Relaxed structures: Fm-3m CdF2(110) on I-42d CuBSe2(101)

3 cells of CdF2(110) on 2 of CuBSe2(101), with [001] along [010]; the film is strained by −1.9% and −3.7% in the plane and +3.6% along its normal. The learned potential PET-MAD placed the film on the substrate, for up to three pairs of terminations. DFT then relaxed up to 6 Å on each side of the interface, with the rest of the substrate held and the rest of the film rigid, and the same atoms of each slab alone.

The strained slab of Fm-3m CdF2(110) alone (30 Cd and 60 F atoms), relaxed in r2SCAN+rVV10:
90
Lattice="5.2733 0 0 0 10.9908 0 0 0 32" pbc="T T F"
F 2.108 0.045 7.112
F 4.679 0.045 7.113
F 2.108 3.709 7.112
F 4.679 3.709 7.113
F 2.108 7.373 7.112
F 4.679 7.372 7.113
Cd 3.393 1.877 7.299
Cd 3.393 5.541 7.299
Cd 3.393 9.204 7.3
Cd 0.757 0.046 9.042
Cd 0.757 3.709 9.041
Cd 0.757 7.372 9.042
F 2.086 1.877 9.15
F 4.701 1.877 9.15
F 2.086 5.54 9.149
F 4.7 5.54 9.15
F 2.084 9.204 9.15
F 4.702 9.204 9.151
F 2.046 0.044 11.073
F 4.74 0.044 11.073
Cd 3.393 1.877 11.11
F 2.045 3.708 11.072
F 4.741 3.708 11.072
Cd 3.393 5.54 11.11
F 2.045 7.372 11.073
F 4.74 7.372 11.073
Cd 3.393 9.203 11.11
Cd 0.756 0.044 13.044
F 2.096 1.877 13.043
F 4.688 1.877 13.044
Cd 0.756 3.708 13.044
F 2.096 5.54 13.043
F 4.688 5.54 13.044
Cd 0.756 7.371 13.044
F 2.096 9.204 13.043
F 4.688 9.204 13.044
F 2.051 0.045 15.015
F 4.733 0.045 15.014
Cd 3.392 1.876 15.015
F 2.051 3.708 15.015
F 4.733 3.708 15.014
Cd 3.392 5.539 15.015
F 2.051 7.372 15.015
F 4.733 7.372 15.014
Cd 3.392 9.203 15.015
Cd 0.756 0.044 16.986
F 2.096 1.877 16.985
F 4.688 1.877 16.986
Cd 0.756 3.708 16.986
F 2.096 5.54 16.985
F 4.688 5.54 16.986
Cd 0.756 7.371 16.986
F 2.096 9.204 16.985
F 4.688 9.204 16.986
F 2.051 0.045 18.956
F 4.733 0.045 18.955
Cd 3.392 1.876 18.956
F 2.051 3.708 18.956
F 4.733 3.708 18.955
Cd 3.392 5.539 18.956
F 2.051 7.372 18.956
F 4.733 7.372 18.955
Cd 3.392 9.203 18.956
Cd 0.755 0.043 20.891
F 2.101 1.875 20.919
F 4.681 1.875 20.922
Cd 0.755 3.706 20.891
F 2.101 5.538 20.919
F 4.681 5.538 20.922
Cd 0.755 7.37 20.891
F 2.101 9.202 20.919
F 4.681 9.202 20.922
F 2.062 0.044 22.844
F 4.722 0.044 22.846
F 2.062 3.707 22.844
F 4.722 3.708 22.846
F 2.062 7.371 22.844
F 4.722 7.371 22.846
Cd 3.391 1.876 22.974
Cd 3.391 5.539 22.974
Cd 3.391 9.203 22.974
Cd 0.758 0.046 24.706
Cd 0.758 3.71 24.706
Cd 0.758 7.374 24.706
F 2.044 1.877 24.898
F 4.742 1.879 24.898
F 2.044 5.541 24.898
F 4.742 5.542 24.898
F 2.044 9.204 24.898
F 4.742 9.206 24.898

The interface (16 B, 30 Cd, 16 Cu, 60 F and 32 Se atoms), relaxed in r2SCAN+rVV10:
154
Lattice="5.2733 0 0 0 10.9908 0 0 0 51.2" pbc="T T F"
Se 1.959 2.655 6.848
Se 4.596 8.151 6.848
Cu 0.083 1.523 7.117
Cu 2.72 7.018 7.117
Cu 0.25 3.924 7.9
Cu 2.887 9.419 7.9
Se 3.881 0.511 8.449
Se 1.244 6.006 8.449
B 2.577 2.156 8.748
B 5.213 7.652 8.748
Se 3.709 3.82 9.377
Se 1.072 9.315 9.377
B 0.003 0.025 9.946
B 2.639 5.52 9.946
Se 1.303 1.599 10.313
Se 3.94 7.095 10.313
Cu 5.271 3.41 11.102
Cu 2.634 8.906 11.102
Se 1.562 5.089 11.678
Se 4.199 10.585 11.678
Cu 2.637 1.285 12.252
Cu 0 6.781 12.252
Se 3.955 3.092 13.044
Se 1.318 8.588 13.044
B 2.637 4.666 13.409
B 0 10.161 13.409
Se 1.075 0.86 13.987
Se 3.712 6.356 13.987
B 0 2.55 14.566
B 2.637 8.046 14.566
Se 1.318 4.124 14.931
Se 3.955 9.619 14.931
Cu 2.637 0.435 15.722
Cu 0 5.931 15.722
Se 4.198 2.125 16.301
Se 1.562 7.621 16.301
Cu 2.637 3.815 16.879
Cu 0 9.311 16.879
Se 1.318 0.127 17.671
Se 3.955 5.622 17.671
B 0 1.7 18.036
B 2.637 7.196 18.036
Se 1.075 3.39 18.614
Se 3.712 8.886 18.614
B 5.263 5.087 19.185
B 2.626 10.584 19.177
Se 3.941 1.158 19.555
Se 1.309 6.648 19.561
Cu 2.615 2.953 20.418
Cu 5.261 8.447 20.411
Se 4.199 4.679 20.909
Se 1.56 10.181 20.89
Cu 5.177 0.771 21.54
Cu 2.542 6.276 21.557
Se 1.196 2.6 22.272
Se 3.838 8.112 22.257
B 2.607 9.828 22.631
B 5.273 4.333 22.652
B 0.289 7.767 23.112
B 2.899 2.223 23.155
Se 3.71 0.412 23.387
Se 1.062 5.935 23.408
Se 3.841 3.75 24.007
Se 1.296 9.2 24.036
F 0.544 1.326 26.49
F 0.525 5.051 26.549
F 3.238 8.693 26.518
F 3.208 1.348 26.555
F 3.197 5.082 26.634
Cd 4.535 3.182 26.698
F 0.524 8.654 26.679
Cd 4.516 10.524 26.713
Cd 4.501 6.853 26.795
Cd 1.888 1.359 28.472
Cd 1.879 5.02 28.512
Cd 1.878 8.698 28.538
F 0.554 3.18 28.554
F 3.229 3.184 28.568
F 0.55 6.836 28.638
F 3.2 6.889 28.634
F 0.547 10.545 28.587
F 3.217 10.509 28.58
F 0.592 1.371 30.514
F 3.165 1.361 30.507
Cd 4.513 3.187 30.545
F 0.587 5.005 30.522
F 3.168 5.019 30.515
F 0.586 8.698 30.522
F 3.174 8.702 30.54
Cd 4.516 6.855 30.57
Cd 4.518 10.532 30.553
Cd 1.879 1.363 32.491
F 0.538 3.195 32.491
F 3.219 3.195 32.49
Cd 1.879 5.026 32.491
F 0.538 6.859 32.491
F 3.219 6.859 32.49
Cd 1.879 8.69 32.491
F 0.538 10.522 32.491
F 3.219 10.523 32.49
F 0.583 1.363 34.461
F 3.174 1.363 34.462
Cd 4.515 3.194 34.462
F 0.583 5.027 34.461
F 3.174 5.027 34.462
Cd 4.515 6.858 34.462
F 0.583 8.691 34.461
F 3.174 8.691 34.462
Cd 4.515 10.522 34.462
Cd 1.879 1.363 36.433
F 0.538 3.195 36.433
F 3.219 3.195 36.431
Cd 1.879 5.026 36.433
F 0.538 6.859 36.433
F 3.219 6.859 36.431
Cd 1.879 8.69 36.433
F 0.538 10.522 36.433
F 3.219 10.523 36.431
F 0.583 1.363 38.402
F 3.174 1.363 38.403
Cd 4.515 3.194 38.403
F 0.583 5.027 38.402
F 3.174 5.027 38.403
Cd 4.515 6.858 38.403
F 0.583 8.691 38.402
F 3.174 8.691 38.403
Cd 4.515 10.522 38.403
Cd 1.878 1.362 40.338
Cd 1.878 5.025 40.338
Cd 1.878 8.689 40.338
F 0.531 3.194 40.369
F 3.224 3.193 40.366
F 0.531 6.857 40.369
F 3.224 6.857 40.366
F 0.531 10.521 40.369
F 3.224 10.52 40.366
F 0.571 1.363 42.293
F 3.185 1.362 42.291
F 0.571 5.026 42.293
F 3.185 5.026 42.291
F 0.571 8.69 42.293
F 3.185 8.69 42.291
Cd 4.513 3.195 42.421
Cd 4.513 6.858 42.421
Cd 4.513 10.522 42.421
Cd 1.881 1.365 44.153
Cd 1.881 5.029 44.153
Cd 1.881 8.692 44.153
F 0.591 3.197 44.345
F 3.167 3.196 44.345
F 0.591 6.861 44.345
F 3.167 6.859 44.345
F 0.591 10.525 44.345
F 3.167 10.523 44.345
